Relaxed crystal structures

RbPt6Cd6 (Immm), relaxed in r2SCAN:
{"group": "Immm", "cell": {"a": 5.623, "b": 9.237, "c": 9.655}, "sites": [["Rb", "2a", 0, 0, 0], ["Pt", "4h", 0, 0.2558, 0.5], ["Pt", "8k", 0.25, 0.25, 0.25], ["Cd", "4g", 0, 0.3394, 0], ["Cd", "4i", 0, 0, 0.3445], ["Cd", "4j", 0.5, 0, 0.1835]]}

RbCu6As2 (I4/mmm), relaxed in r2SCAN:
{"group": "I4/mmm", "cell": {"a": 3.767, "c": 21.896}, "sites": [["Rb", "2a", 0, 0, 0], ["Cu", "8g", 0, 0.5, 0.1736], ["Cu", "4e", 0, 0, 0.252], ["As", "4e", 0, 0, 0.3938]]}

RbAg3Au2 (P6/mmm), relaxed in r2SCAN:
{"group": "P6/mmm", "cell": {"a": 5.893, "c": 4.473}, "sites": [["Rb", "1a", 0, 0, 0], ["Au", "2c", "1/3", "2/3", 0], ["Ag", "3g", 0.5, 0, 0.5]]}

RbAg3Au2 (Cmmm), relaxed in r2SCAN:
{"group": "Cmmm", "cell": {"a": 5.777, "b": 10.062, "c": 4.559}, "sites": [["Rb", "2a", 0, 0, 0], ["Ag", "2c", 0.5, 0, 0.5], ["Ag", "4i", 0, 0.3317, 0], ["Au", "4f", 0.25, 0.25, 0.5]]}

RbPt2Cd3 (P6/mmm), relaxed in r2SCAN:
{"group": "P6/mmm", "cell": {"a": 6.739, "c": 3.771}, "sites": [["Rb", "1a", 0, 0, 0], ["Pt", "2c", "1/3", "2/3", 0], ["Cd", "3g", 0.5, 0, 0.5]]}

NaPt2Cd3 (P6/mmm), relaxed in r2SCAN:
{"group": "P6/mmm", "cell": {"a": 5.903, "c": 4.273}, "sites": [["Na", "1a", 0, 0, 0], ["Pt", "2c", "1/3", "2/3", 0], ["Cd", "3g", 0.5, 0, 0.5]]}

RbAgAu4 (Cmmm), relaxed in r2SCAN:
{"group": "Cmmm", "cell": {"a": 5.865, "b": 10.164, "c": 4.457}, "sites": [["Rb", "2a", 0, 0, 0], ["Ag", "2c", 0.5, 0, 0.5], ["Au", "4i", 0, 0.3311, 0], ["Au", "4f", 0.25, 0.25, 0.5]]}

RbAg2Au3 (Cmmm), relaxed in r2SCAN:
{"group": "Cmmm", "cell": {"a": 5.864, "b": 10.253, "c": 4.451}, "sites": [["Rb", "2a", 0, 0, 0], ["Au", "2c", 0.5, 0, 0.5], ["Au", "4i", 0, 0.3342, 0], ["Ag", "4f", 0.25, 0.25, 0.5]]}

RbAg3Au2 (Cmcm), relaxed in r2SCAN:
{"group": "Cmcm", "cell": {"a": 11.136, "b": 9.289, "c": 5.577}, "sites": [["Rb", "4c", 0, 0.1622, 0.25], ["Au", "8e", 0.2858, 0, 0], ["Ag", "4c", 0, 0.5706, 0.25], ["Ag", "8g", 0.2015, 0.761, 0.25]]}

RbAg3Au2 (Cmcm), relaxed in r2SCAN:
{"group": "Cmcm", "cell": {"a": 11.215, "b": 9.134, "c": 5.639}, "sites": [["Rb", "4c", 0, 0.1635, 0.25], ["Ag", "8e", 0.2922, 0, 0], ["Ag", "4c", 0, 0.5786, 0.25], ["Au", "8g", 0.2003, 0.7651, 0.25]]}

RbPt2Cd3 (Cmcm), relaxed in r2SCAN:
{"group": "Cmcm", "cell": {"a": 11.469, "b": 8.807, "c": 5.829}, "sites": [["Rb", "4c", 0, 0.1392, 0.25], ["Pt", "8e", 0.3002, 0, 0], ["Cd", "4c", 0, 0.5525, 0.25], ["Cd", "8g", 0.2103, 0.7664, 0.25]]}
